Relaxed structures from a DFT study of an adlayer of acac on Ni-terminated δ-Ni2Si(100) (axes b < a < c)

They can include metastable forms and reference structures, such as a clean host or a free molecule. Learned potentials proposed many of the starting structures, and made any amorphous part.

A slab (C10H14Ni72O4Si36), relaxed in rev-vdW-DF2 with the first 48 atoms held:
136
Lattice="13.1821 0 0 -5.6624 11.904 0 0 0 27.5" pbc="T T F"
Ni -0.02 1.707 6
Ni 10.021 3.691 6
Ni 6.881 5.675 6
Ni 3.74 7.659 6
Ni 0.599 9.643 6
Ni -2.542 11.627 6
Ni 4.464 1.849 6.646
Ni 1.323 3.833 6.646
Ni -1.818 5.817 6.646
Ni 8.223 7.801 6.646
Ni 5.083 9.785 6.646
Ni 1.942 11.769 6.646
Si 8.826 1.8 6.872
Si 5.686 3.784 6.872
Si 2.545 5.768 6.872
Si -0.596 7.752 6.872
Si -3.737 9.736 6.872
Si 6.305 11.72 6.872
Si 2.235 1.8 7.232
Si -0.905 3.784 7.232
Si 9.136 5.768 7.232
Si 5.995 7.752 7.232
Si 2.854 9.736 7.232
Si -0.286 11.72 7.232
Ni 11.055 1.849 7.459
Ni 7.914 3.833 7.459
Ni 4.773 5.817 7.459
Ni 1.632 7.801 7.459
Ni -1.508 9.785 7.459
Ni -4.649 11.769 7.459
Ni 6.571 1.707 8.104
Ni 3.43 3.691 8.104
Ni 0.289 5.675 8.104
Ni -2.851 7.659 8.104
Ni 7.19 9.643 8.104
Ni 4.049 11.627 8.104
Ni 3.47 0.277 8.508
Ni 0.33 2.261 8.508
Ni 10.371 4.245 8.508
Ni 7.23 6.229 8.508
Ni 4.09 8.213 8.508
Ni 0.949 10.197 8.508
Ni 12.169 0.135 9.154
Ni 9.028 2.119 9.154
Ni 5.887 4.103 9.154
Ni 2.747 6.087 9.154
Ni -0.394 8.071 9.154
Ni -3.535 10.055 9.154
Si 7.807 0.168 9.284
Si 4.667 2.17 9.334
Si 1.508 4.15 9.309
Si -1.618 6.13 9.353
Si 8.43 8.121 9.353
Si 5.276 10.101 9.382
Si 11.238 2.135 9.749
Si 1.193 0.144 9.786
Si 8.091 4.116 9.779
Si 4.956 6.092 9.784
Si 1.809 8.093 9.755
Si -1.33 10.065 9.791
Ni 5.562 0.114 9.876
Ni 2.423 2.096 9.872
Ni 9.326 6.059 9.917
Ni 6.182 8.048 9.913
Ni -0.736 4.064 9.953
Ni 3.026 10.012 9.95
Ni 0.591 6.176 10.549
Ni -2.516 8.166 10.537
Ni 7.502 10.162 10.535
Ni 10.032 0.198 10.555
Ni 6.864 2.217 10.578
Ni 3.751 4.17 10.587
Ni 6.937 5.758 11.013
Ni 3.808 7.723 11.037
Ni -2.489 11.699 11.025
Ni 0.045 1.768 11.052
Ni 10.07 3.783 11.061
Ni 0.643 9.745 11.065
Ni 1.265 3.824 11.531
Ni 1.965 11.775 11.507
Ni 4.446 1.845 11.583
Ni -1.756 5.79 11.605
Ni 8.222 7.785 11.586
Ni 4.975 9.789 11.642
Si 8.809 1.798 12.001
Si 2.566 5.742 11.98
Ni 11.069 1.826 12.082
Ni 1.638 7.808 12.096
Si 2.228 1.812 12.166
Ni 7.877 3.851 12.19
Ni 4.813 5.786 12.196
Si 9.175 5.76 12.241
Si 5.987 7.77 12.229
Ni -1.537 9.772 12.214
Si 6.305 11.643 12.183
Ni -4.628 11.735 12.215
Si -0.286 11.716 12.181
Si 5.619 3.676 12.295
Si -0.623 7.705 12.261
Si -3.787 9.645 12.337
Si -0.941 3.763 12.432
Si 2.725 9.805 12.444
Ni 0.418 5.71 12.947
Ni -2.852 7.621 12.901
Ni 7.161 9.617 12.888
Ni 6.578 1.641 12.967
Ni 3.319 3.726 13.003
Ni 4.145 11.725 12.995
O -0.995 3.739 14.172
O 2.476 9.96 14.163
C 3.619 10.584 14.649
O 7.125 0.909 14.684
C -0.395 4.903 14.66
H 4.703 8.718 14.723
H 0.613 2.133 14.767
C 1.973 3.848 14.843
C 1.01 4.98 14.794
O 3.228 4.11 14.899
H -2.257 5.965 14.912
C 9.349 0.06 14.991
C 8.337 1.095 15.009
H 8.092 3.225 15.159
H 2.313 1.768 15.262
C 1.492 2.495 15.314
H 9.806 2.685 15.253
H 1.404 5.876 15.288
C 4.57 9.628 15.32
H 10.274 0.342 15.504
C 8.769 2.444 15.531
C -1.324 5.769 15.463
H 5.55 10.086 15.512
H -0.853 6.723 15.733
H 4.125 9.332 16.288
H 1.19 2.611 16.371
H -1.588 5.231 16.393
H 8.703 2.426 16.633

A slab (C10H14Ni72O4Si36), relaxed in rev-vdW-DF2 with the first 48 atoms held:
136
Lattice="13.1821 0 0 -5.6624 11.904 0 0 0 27.5" pbc="T T F"
Ni -0.02 1.707 6
Ni 10.021 3.691 6
Ni 6.881 5.675 6
Ni 3.74 7.659 6
Ni 0.599 9.643 6
Ni -2.542 11.627 6
Ni 4.464 1.849 6.646
Ni 1.323 3.833 6.646
Ni -1.818 5.817 6.646
Ni 8.223 7.801 6.646
Ni 5.083 9.785 6.646
Ni 1.942 11.769 6.646
Si 8.826 1.8 6.872
Si 5.686 3.784 6.872
Si 2.545 5.768 6.872
Si -0.596 7.752 6.872
Si -3.737 9.736 6.872
Si 6.305 11.72 6.872
Si 2.235 1.8 7.232
Si -0.905 3.784 7.232
Si 9.136 5.768 7.232
Si 5.995 7.752 7.232
Si 2.854 9.736 7.232
Si -0.286 11.72 7.232
Ni 11.055 1.849 7.459
Ni 7.914 3.833 7.459
Ni 4.773 5.817 7.459
Ni 1.632 7.801 7.459
Ni -1.508 9.785 7.459
Ni -4.649 11.769 7.459
Ni 6.571 1.707 8.104
Ni 3.43 3.691 8.104
Ni 0.289 5.675 8.104
Ni -2.851 7.659 8.104
Ni 7.19 9.643 8.104
Ni 4.049 11.627 8.104
Ni 3.47 0.277 8.508
Ni 0.33 2.261 8.508
Ni 10.371 4.245 8.508
Ni 7.23 6.229 8.508
Ni 4.09 8.213 8.508
Ni 0.949 10.197 8.508
Ni 12.169 0.135 9.154
Ni 9.028 2.119 9.154
Ni 5.887 4.103 9.154
Ni 2.747 6.087 9.154
Ni -0.394 8.071 9.154
Ni -3.535 10.055 9.154
Si 7.809 0.169 9.279
Si 1.526 4.139 9.282
Si -1.622 6.142 9.342
Si 4.653 2.17 9.368
Si 8.427 8.12 9.356
Si 5.276 10.1 9.378
Si 1.199 0.143 9.766
Si 11.246 2.13 9.775
Si 8.089 4.116 9.768
Si 4.951 6.103 9.779
Si 1.806 8.087 9.762
Si -1.332 10.067 9.801
Ni 5.561 0.115 9.873
Ni 2.417 2.087 9.933
Ni -0.722 4.075 9.88
Ni 9.323 6.061 9.92
Ni 6.174 8.04 9.921
Ni 3.033 10.02 9.942
Ni -2.525 8.178 10.542
Ni 7.479 10.137 10.514
Ni 10.06 0.23 10.579
Ni 6.849 2.213 10.573
Ni 3.782 4.191 10.589
Ni 0.582 6.154 10.558
Ni 10.068 3.762 11.017
Ni 6.937 5.746 11.014
Ni -2.484 11.695 11.048
Ni 0.065 1.778 11.056
Ni 3.781 7.736 11.053
Ni 0.652 9.735 11.06
Ni 1.368 3.829 11.504
Ni 1.97 11.765 11.499
Ni 4.379 1.838 11.631
Ni -1.801 5.795 11.577
Ni 8.217 7.783 11.591
Ni 4.979 9.798 11.639
Si 8.826 1.778 12.007
Si 2.561 5.738 12.029
Ni 1.598 7.772 12.108
Ni -4.644 11.693 12.119
Ni 11.089 1.867 12.192
Si 5.675 3.688 12.2
Si -0.866 3.784 12.187
Ni 7.915 3.834 12.178
Ni 4.826 5.821 12.201
Si 5.987 7.789 12.241
Ni -1.512 9.751 12.231
Si -0.284 11.716 12.166
Si 6.296 11.662 12.178
Si 9.156 5.76 12.252
Si -0.639 7.657 12.302
Si -3.765 9.631 12.327
Si 2.118 1.821 12.398
Si 2.723 9.776 12.428
Ni 6.597 1.64 12.938
Ni -2.856 7.604 12.915
Ni 7.171 9.631 12.877
Ni 3.538 3.756 13.02
Ni 0.325 5.607 12.964
Ni 4.144 11.714 13.008
O 1.821 1.992 14.107
O 2.472 9.929 14.149
C 2.965 2.572 14.64
C 3.608 10.567 14.639
H 4.019 0.688 14.677
O 7.099 0.906 14.677
O 0.855 4.855 14.679
H 4.728 8.723 14.714
C 9.32 0.042 14.997
C 8.313 1.077 15.012
C 3.05 3.942 15.018
C 2.066 5 15.03
H 2.006 7.154 15.049
H 8.141 3.218 15.086
C 3.877 1.578 15.303
C 4.565 9.623 15.319
H 9.806 2.621 15.395
H 10.241 0.323 15.518
H 4.859 2.002 15.545
H 3.595 6.47 15.531
H 5.533 10.098 15.529
C 8.738 2.421 15.553
H 3.971 4.188 15.557
C 2.507 6.333 15.583
H 3.387 1.252 16.239
H 4.111 9.311 16.278
H 8.54 2.434 16.64
H 2.196 6.384 16.641

A slab (C15H21Ni72O6Si36), relaxed in rev-vdW-DF2 with the first 48 atoms held:
150
Lattice="13.1821 0 0 -5.6624 11.904 0 0 0 27.5" pbc="T T F"
Ni -0.02 1.707 6
Ni 10.021 3.691 6
Ni 6.881 5.675 6
Ni 3.74 7.659 6
Ni 0.599 9.643 6
Ni -2.542 11.627 6
Ni 4.464 1.849 6.646
Ni 1.323 3.833 6.646
Ni -1.818 5.817 6.646
Ni 8.223 7.801 6.646
Ni 5.083 9.785 6.646
Ni 1.942 11.769 6.646
Si 8.826 1.8 6.872
Si 5.686 3.784 6.872
Si 2.545 5.768 6.872
Si -0.596 7.752 6.872
Si -3.737 9.736 6.872
Si 6.305 11.72 6.872
Si 2.235 1.8 7.232
Si -0.905 3.784 7.232
Si 9.136 5.768 7.232
Si 5.995 7.752 7.232
Si 2.854 9.736 7.232
Si -0.286 11.72 7.232
Ni 11.055 1.849 7.459
Ni 7.914 3.833 7.459
Ni 4.773 5.817 7.459
Ni 1.632 7.801 7.459
Ni -1.508 9.785 7.459
Ni -4.649 11.769 7.459
Ni 6.571 1.707 8.104
Ni 3.43 3.691 8.104
Ni 0.289 5.675 8.104
Ni -2.851 7.659 8.104
Ni 7.19 9.643 8.104
Ni 4.049 11.627 8.104
Ni 3.47 0.277 8.508
Ni 0.33 2.261 8.508
Ni 10.371 4.245 8.508
Ni 7.23 6.229 8.508
Ni 4.09 8.213 8.508
Ni 0.949 10.197 8.508
Ni 12.169 0.135 9.154
Ni 9.028 2.119 9.154
Ni 5.887 4.103 9.154
Ni 2.747 6.087 9.154
Ni -0.394 8.071 9.154
Ni -3.535 10.055 9.154
Si 7.808 0.169 9.278
Si 1.526 4.136 9.278
Si 8.427 8.105 9.278
Si 4.651 2.17 9.371
Si -1.63 6.138 9.371
Si 5.271 10.106 9.371
Si 1.192 0.151 9.753
Si 11.239 2.133 9.782
Si 8.093 4.119 9.753
Si 4.958 6.101 9.782
Si 1.812 8.087 9.753
Si -1.324 10.069 9.782
Ni 5.557 0.111 9.874
Ni 2.417 2.088 9.937
Ni -0.724 4.079 9.874
Ni 9.318 6.056 9.937
Ni 6.176 8.047 9.874
Ni 3.036 10.024 9.937
Ni 10.065 0.227 10.585
Ni 6.836 2.19 10.556
Ni 3.784 4.195 10.585
Ni 0.554 6.159 10.556
Ni -2.498 8.163 10.585
Ni 7.455 10.127 10.556
Ni 0.062 1.806 11.041
Ni 10.08 3.771 11.037
Ni 6.962 5.774 11.041
Ni 3.799 7.739 11.037
Ni 0.681 9.742 11.041
Ni -2.482 11.707 11.037
Ni 1.362 3.837 11.5
Ni 8.263 7.805 11.5
Ni 1.981 11.773 11.5
Ni 4.382 1.852 11.638
Ni -1.9 5.82 11.638
Ni 5.001 9.788 11.638
Si 8.849 1.769 12.017
Si 2.568 5.737 12.017
Si -3.714 9.705 12.017
Ni 7.907 3.807 12.093
Ni 1.625 7.775 12.093
Ni -4.656 11.742 12.093
Ni 11.11 1.858 12.207
Si 5.675 3.699 12.198
Si -0.881 3.812 12.172
Ni 4.829 5.826 12.207
Si -0.607 7.667 12.199
Si 6.02 7.78 12.172
Ni -1.453 9.794 12.207
Si 6.294 11.635 12.198
Si -0.262 11.748 12.172
Si 2.119 1.846 12.421
Si 9.019 5.814 12.421
Si 2.738 9.782 12.421
Ni 6.615 1.657 12.936
Ni 0.333 5.625 12.936
Ni 7.234 9.594 12.936
Ni 3.53 3.766 13.017
Ni -2.751 7.734 13.017
Ni 4.15 11.702 13.017
O 1.829 1.988 14.138
O 8.729 5.956 14.137
O 2.448 9.925 14.137
C 2.969 2.607 14.642
C 9.869 6.575 14.642
C 3.589 10.543 14.642
H 4.083 0.758 14.694
O 7.107 0.921 14.68
H -2.2 4.726 14.694
O 0.824 4.886 14.679
H 4.703 8.694 14.693
O 7.725 8.857 14.68
C 9.314 0.016 15.007
C 8.323 1.067 15.021
H 8.276 3.222 15.018
C 3.031 3.984 15.007
C 2.041 5.034 15.02
H 1.985 7.189 15.019
C -3.25 7.952 15.007
C -4.24 9.003 15.021
H -4.292 11.158 15.022
C 3.912 1.647 15.315
C -2.371 5.615 15.315
C 4.531 9.583 15.315
H 10.236 0.28 15.534
H 4.882 2.102 15.547
H 9.852 2.536 15.531
H 3.954 4.249 15.534
H -1.399 6.07 15.547
H 3.569 6.508 15.517
H -2.328 8.216 15.534
H 5.502 10.038 15.547
H -2.711 10.474 15.522
C 8.763 2.403 15.569
C 2.481 6.372 15.564
C -3.799 10.339 15.567
H 3.438 1.316 16.258
H 10.338 5.284 16.258
H 4.057 9.252 16.257
H 8.437 2.466 16.622
H 2.164 6.432 16.621
H -4.117 10.399 16.623

A slab (C15H21Ni72O6Si36), relaxed in rev-vdW-DF2 with the first 48 atoms held:
150
Lattice="13.1821 0 0 -5.6624 11.904 0 0 0 27.5" pbc="T T F"
Ni -0.02 1.707 6
Ni 10.021 3.691 6
Ni 6.881 5.675 6
Ni 3.74 7.659 6
Ni 0.599 9.643 6
Ni -2.542 11.627 6
Ni 4.464 1.849 6.646
Ni 1.323 3.833 6.646
Ni -1.818 5.817 6.646
Ni 8.223 7.801 6.646
Ni 5.083 9.785 6.646
Ni 1.942 11.769 6.646
Si 8.826 1.8 6.872
Si 5.686 3.784 6.872
Si 2.545 5.768 6.872
Si -0.596 7.752 6.872
Si -3.737 9.736 6.872
Si 6.305 11.72 6.872
Si 2.235 1.8 7.232
Si -0.905 3.784 7.232
Si 9.136 5.768 7.232
Si 5.995 7.752 7.232
Si 2.854 9.736 7.232
Si -0.286 11.72 7.232
Ni 11.055 1.849 7.459
Ni 7.914 3.833 7.459
Ni 4.773 5.817 7.459
Ni 1.632 7.801 7.459
Ni -1.508 9.785 7.459
Ni -4.649 11.769 7.459
Ni 6.571 1.707 8.104
Ni 3.43 3.691 8.104
Ni 0.289 5.675 8.104
Ni -2.851 7.659 8.104
Ni 7.19 9.643 8.104
Ni 4.049 11.627 8.104
Ni 3.47 0.277 8.508
Ni 0.33 2.261 8.508
Ni 10.371 4.245 8.508
Ni 7.23 6.229 8.508
Ni 4.09 8.213 8.508
Ni 0.949 10.197 8.508
Ni 12.169 0.135 9.154
Ni 9.028 2.119 9.154
Ni 5.887 4.103 9.154
Ni 2.747 6.087 9.154
Ni -0.394 8.071 9.154
Ni -3.535 10.055 9.154
Si 7.809 0.172 9.29
Si 1.529 4.134 9.28
Si -1.612 6.135 9.309
Si 8.42 8.112 9.275
Si 4.654 2.172 9.382
Si 5.255 10.102 9.376
Si -1.316 10.088 9.728
Si 1.194 0.156 9.752
Si 11.242 2.129 9.776
Si 8.094 4.124 9.77
Si 4.954 6.101 9.782
Si 1.806 8.097 9.759
Ni 5.561 0.118 9.889
Ni 2.417 2.087 9.943
Ni -0.719 4.073 9.871
Ni 9.343 6.075 9.889
Ni 6.173 8.043 9.89
Ni 3.018 10.018 9.963
Ni 0.596 6.151 10.544
Ni 10.051 0.225 10.581
Ni 6.849 2.216 10.576
Ni 3.79 4.191 10.594
Ni -2.434 8.222 10.633
Ni 7.427 10.139 10.55
Ni 0.056 1.816 11.046
Ni 10.07 3.768 11.024
Ni 6.958 5.757 11.03
Ni -2.463 11.633 11.034
Ni 3.8 7.745 11.053
Ni 0.523 9.705 11.112
Ni 1.369 3.852 11.504
Ni -1.8 5.811 11.542
Ni 8.256 7.783 11.489
Ni 1.942 11.741 11.507
Ni 4.357 1.833 11.648
Ni 5.006 9.801 11.651
Si -3.741 9.696 11.908
Si 8.815 1.765 12.009
Si 2.58 5.749 12.017
Ni 1.616 7.779 12.093
Ni -4.648 11.755 12.076
Ni 11.085 1.864 12.193
Si 5.671 3.682 12.215
Si -0.875 3.801 12.184
Ni 7.913 3.829 12.185
Ni 4.849 5.831 12.206
Si 9.162 5.753 12.213
Si -0.632 7.695 12.156
Si 6.03 7.813 12.197
Si -0.306 11.717 12.182
Si 6.292 11.656 12.197
Si 2.106 1.855 12.421
Si 2.714 9.775 12.444
Ni -1.566 9.798 12.611
Ni 6.59 1.636 12.941
Ni 0.314 5.639 12.942
Ni 7.292 9.629 12.947
Ni 3.533 3.771 13.028
Ni -2.875 7.573 13.002
Ni 4.128 11.709 13.004
O 1.776 2.047 14.121
O 2.463 9.916 14.169
O -2.113 10.072 14.494
C 3.6 10.565 14.645
H 3.929 0.687 14.714
O 7.068 0.884 14.688
C 2.928 2.604 14.656
O 0.865 4.961 14.684
H 6.902 6.943 14.726
H 4.734 8.732 14.708
O 8.092 9.324 14.698
H 2.202 7.208 14.923
C -2.033 8.867 14.938
C 9.303 0.043 14.992
C 8.283 1.067 15.013
C 3.038 3.976 15.025
C 2.085 5.061 15.03
C -3.141 7.936 15.025
C 8.625 8.205 15.002
H 8.05 3.2 15.144
H 0.115 8.976 15.134
C 3.824 1.597 15.32
H 9.75 2.65 15.329
C 4.57 9.631 15.318
H 10.225 0.336 15.506
H 4.821 2 15.541
H -2.881 6.993 15.515
C 7.71 7.093 15.461
H 5.541 10.104 15.517
C 8.7 2.415 15.555
H 3.963 4.204 15.563
H 8.235 6.141 15.613
C 2.569 6.389 15.562
H 3.663 6.445 15.63
H -0.571 7.362 15.552
C -0.734 8.448 15.591
H 3.34 1.297 16.268
H 4.122 9.313 16.278
H 7.238 7.405 16.407
H 2.138 6.538 16.567
H 8.58 2.399 16.653
H -0.789 8.749 16.652

A slab (C15H21Ni72O6Si36), relaxed in rev-vdW-DF2 with the first 48 atoms held:
150
Lattice="13.1821 0 0 -5.6624 11.904 0 0 0 27.5" pbc="T T F"
Ni -0.02 1.707 6
Ni 10.021 3.691 6
Ni 6.881 5.675 6
Ni 3.74 7.659 6
Ni 0.599 9.643 6
Ni -2.542 11.627 6
Ni 4.464 1.849 6.646
Ni 1.323 3.833 6.646
Ni -1.818 5.817 6.646
Ni 8.223 7.801 6.646
Ni 5.083 9.785 6.646
Ni 1.942 11.769 6.646
Si 8.826 1.8 6.872
Si 5.686 3.784 6.872
Si 2.545 5.768 6.872
Si -0.596 7.752 6.872
Si -3.737 9.736 6.872
Si 6.305 11.72 6.872
Si 2.235 1.8 7.232
Si -0.905 3.784 7.232
Si 9.136 5.768 7.232
Si 5.995 7.752 7.232
Si 2.854 9.736 7.232
Si -0.286 11.72 7.232
Ni 11.055 1.849 7.459
Ni 7.914 3.833 7.459
Ni 4.773 5.817 7.459
Ni 1.632 7.801 7.459
Ni -1.508 9.785 7.459
Ni -4.649 11.769 7.459
Ni 6.571 1.707 8.104
Ni 3.43 3.691 8.104
Ni 0.289 5.675 8.104
Ni -2.851 7.659 8.104
Ni 7.19 9.643 8.104
Ni 4.049 11.627 8.104
Ni 3.47 0.277 8.508
Ni 0.33 2.261 8.508
Ni 10.371 4.245 8.508
Ni 7.23 6.229 8.508
Ni 4.09 8.213 8.508
Ni 0.949 10.197 8.508
Ni 12.169 0.135 9.154
Ni 9.028 2.119 9.154
Ni 5.887 4.103 9.154
Ni 2.747 6.087 9.154
Ni -0.394 8.071 9.154
Ni -3.535 10.055 9.154
Si 7.81 0.169 9.312
Si 1.524 4.135 9.266
Si 8.425 8.107 9.275
Si 5.276 10.105 9.341
Si 4.651 2.171 9.392
Si -1.631 6.138 9.367
Si 1.814 8.088 9.747
Si 1.192 0.153 9.756
Si 11.238 2.134 9.782
Si 8.084 4.115 9.762
Si 4.959 6.1 9.781
Si -1.325 10.069 9.782
Ni 5.556 0.108 9.879
Ni 2.416 2.09 9.942
Ni -0.729 4.079 9.87
Ni 9.317 6.058 9.927
Ni 6.178 8.048 9.872
Ni 3.046 10.018 9.941
Ni 0.546 6.158 10.546
Ni 10.06 0.227 10.569
Ni 6.831 2.17 10.581
Ni 3.786 4.193 10.586
Ni -2.498 8.166 10.59
Ni 7.471 10.132 10.553
Ni 0.055 1.812 11.036
Ni 10.067 3.779 11.036
Ni 6.967 5.784 11.036
Ni 0.67 9.728 11.039
Ni -2.486 11.71 11.039
Ni 3.805 7.75 11.05
Ni 1.35 3.86 11.483
Ni 8.268 7.812 11.495
Ni 1.979 11.71 11.535
Ni -1.909 5.822 11.634
Ni 5.069 9.815 11.596
Ni 4.371 1.851 11.671
Si 8.836 1.78 11.996
Si 2.572 5.753 12.003
Si -3.712 9.716 12.015
Ni 7.885 3.809 12.102
Ni 1.608 7.77 12.077
Ni -4.663 11.756 12.1
Ni 11.098 1.867 12.199
Si 5.659 3.684 12.231
Si -0.886 3.817 12.171
Ni 4.838 5.822 12.201
Si -0.618 7.673 12.19
Si 6.019 7.788 12.176
Ni -1.453 9.806 12.213
Si -0.253 11.762 12.171
Si 6.282 11.653 12.27
Si 2.079 1.879 12.425
Si 9.014 5.814 12.395
Si 2.876 9.667 12.407
Ni 0.322 5.64 12.926
Ni 7.247 9.597 12.938
Ni 6.68 1.628 12.997
Ni 3.496 3.789 13.014
Ni -2.745 7.736 13.026
Ni 4.058 11.719 12.956
O 1.71 2.095 14.123
O 8.706 5.98 14.103
O 2.883 9.59 14.146
C 2.859 2.682 14.643
C 9.856 6.542 14.64
H 3.854 0.797 14.696
H 10.889 4.647 14.666
O 0.778 4.992 14.705
O 7.775 8.848 14.662
H 0.766 10.32 14.668
C 3.685 10.613 14.658
C 8.823 0.016 14.795
C 7.389 0.374 14.855
O 7.051 1.609 14.915
C 2.972 4.058 14.994
C 2.002 5.127 15.021
C -3.226 7.91 15.026
C -4.194 8.978 15.022
H 5.376 9.311 14.984
H -4.184 11.131 14.978
H 1.935 7.279 15.064
H 9.459 0.753 15.298
C 3.753 1.692 15.325
C -2.427 5.534 15.299
C 0.753 11.213 15.305
H 3.552 6.605 15.433
H -0.258 11.623 15.368
H 4.751 2.093 15.54
H 3.901 4.295 15.523
H -1.44 5.944 15.546
C 4.828 10.115 15.489
C 2.471 6.456 15.558
H -2.305 8.144 15.568
C -3.746 10.312 15.569
H -2.653 10.414 15.586
H 5.529 10.922 15.741
H 10.258 5.206 16.23
H 3.268 1.389 16.271
H 1.071 10.886 16.312
H 4.413 9.706 16.43
H 2.236 6.492 16.636
H -4.127 10.405 16.601

A slab (C15H21Ni72O6Si36), relaxed in rev-vdW-DF2 with the first 48 atoms held:
150
Lattice="13.1821 0 0 -5.6624 11.904 0 0 0 27.5" pbc="T T F"
Ni -0.02 1.707 6
Ni 10.021 3.691 6
Ni 6.881 5.675 6
Ni 3.74 7.659 6
Ni 0.599 9.643 6
Ni -2.542 11.627 6
Ni 4.464 1.849 6.646
Ni 1.323 3.833 6.646
Ni -1.818 5.817 6.646
Ni 8.223 7.801 6.646
Ni 5.083 9.785 6.646
Ni 1.942 11.769 6.646
Si 8.826 1.8 6.872
Si 5.686 3.784 6.872
Si 2.545 5.768 6.872
Si -0.596 7.752 6.872
Si -3.737 9.736 6.872
Si 6.305 11.72 6.872
Si 2.235 1.8 7.232
Si -0.905 3.784 7.232
Si 9.136 5.768 7.232
Si 5.995 7.752 7.232
Si 2.854 9.736 7.232
Si -0.286 11.72 7.232
Ni 11.055 1.849 7.459
Ni 7.914 3.833 7.459
Ni 4.773 5.817 7.459
Ni 1.632 7.801 7.459
Ni -1.508 9.785 7.459
Ni -4.649 11.769 7.459
Ni 6.571 1.707 8.104
Ni 3.43 3.691 8.104
Ni 0.289 5.675 8.104
Ni -2.851 7.659 8.104
Ni 7.19 9.643 8.104
Ni 4.049 11.627 8.104
Ni 3.47 0.277 8.508
Ni 0.33 2.261 8.508
Ni 10.371 4.245 8.508
Ni 7.23 6.229 8.508
Ni 4.09 8.213 8.508
Ni 0.949 10.197 8.508
Ni 12.169 0.135 9.154
Ni 9.028 2.119 9.154
Ni 5.887 4.103 9.154
Ni 2.747 6.087 9.154
Ni -0.394 8.071 9.154
Ni -3.535 10.055 9.154
Si 7.809 0.171 9.326
Si 1.528 4.131 9.267
Si -1.613 6.136 9.304
Si 8.419 8.115 9.278
Si 5.261 10.101 9.345
Si 4.655 2.171 9.401
Si -1.319 10.09 9.715
Si 1.197 0.158 9.756
Si 11.244 2.132 9.773
Si 8.085 4.121 9.775
Si 4.955 6.101 9.782
Si 1.808 8.101 9.756
Ni 5.559 0.115 9.906
Ni -0.721 4.076 9.867
Ni 9.342 6.077 9.879
Ni 6.175 8.044 9.887
Ni 2.418 2.086 9.95
Ni 3.028 10.012 9.971
Ni 0.594 6.155 10.533
Ni 7.445 10.144 10.544
Ni 10.05 0.225 10.561
Ni 6.843 2.203 10.598
Ni 3.791 4.188 10.593
Ni -2.444 8.226 10.635
Ni 0.052 1.823 11.04
Ni 10.062 3.777 11.018
Ni 6.962 5.771 11.027
Ni -2.457 11.617 11.048
Ni 3.81 7.757 11.07
Ni 0.478 9.693 11.115
Ni 1.363 3.875 11.488
Ni -1.802 5.812 11.537
Ni 8.26 7.789 11.494
Ni 1.936 11.668 11.543
Ni 5.07 9.834 11.61
Ni 4.355 1.822 11.68
Si -3.743 9.708 11.919
Si 8.804 1.782 11.961
Si 2.587 5.767 12.004
Si -0.637 7.699 12.132
Ni 1.608 7.787 12.081
Ni -4.654 11.769 12.082
Ni 11.075 1.882 12.183
Si 5.658 3.664 12.227
Si -0.873 3.807 12.182
Ni 7.899 3.84 12.192
Ni 4.859 5.823 12.201
Si 9.161 5.755 12.193
Si 6.025 7.821 12.197
Si -0.298 11.716 12.199
Si 6.281 11.682 12.258
Si 2.073 1.885 12.421
Si 2.869 9.669 12.446
Ni -1.579 9.786 12.664
Ni 0.316 5.652 12.928
Ni 7.287 9.641 12.941
Ni 4.039 11.751 12.938
Ni 6.673 1.605 13
Ni 3.509 3.785 13.024
Ni -2.869 7.569 13.011
O 1.667 2.142 14.101
O 2.917 9.636 14.188
C 2.832 2.658 14.648
O -2.075 9.795 14.55
H 3.689 0.697 14.722
O 0.855 5.064 14.694
O 8.061 9.339 14.714
C 3.7 10.69 14.667
C 8.824 0.09 14.785
C 7.388 0.449 14.849
H 0.871 10.357 14.782
O 7.051 1.689 14.905
H 2.336 7.261 14.908
C -2.133 8.557 14.945
C 3 4.024 15.016
C 2.075 5.131 15.045
H 7.722 6.123 15.05
C -3.332 7.758 15.02
C 8.468 8.17 14.996
H 5.454 9.474 14.959
H 6.455 7.391 15.105
H 0.01 8.316 15.076
H 9.465 0.837 15.269
C 3.671 1.616 15.323
C 0.769 11.295 15.334
H -0.267 11.635 15.3
C 7.468 7.123 15.434
H 4.696 1.958 15.514
H -3.178 6.775 15.475
C 4.87 10.237 15.486
H 3.93 4.21 15.561
C 2.585 6.438 15.598
C -0.895 7.991 15.605
H -0.901 6.895 15.664
H 5.535 11.071 15.746
H 3.669 6.435 15.77
H 3.187 1.364 16.285
H 4.482 9.791 16.422
H 1.038 11.078 16.386
H 2.066 6.643 16.55
H 7.477 7.071 16.536
H -0.851 8.402 16.63
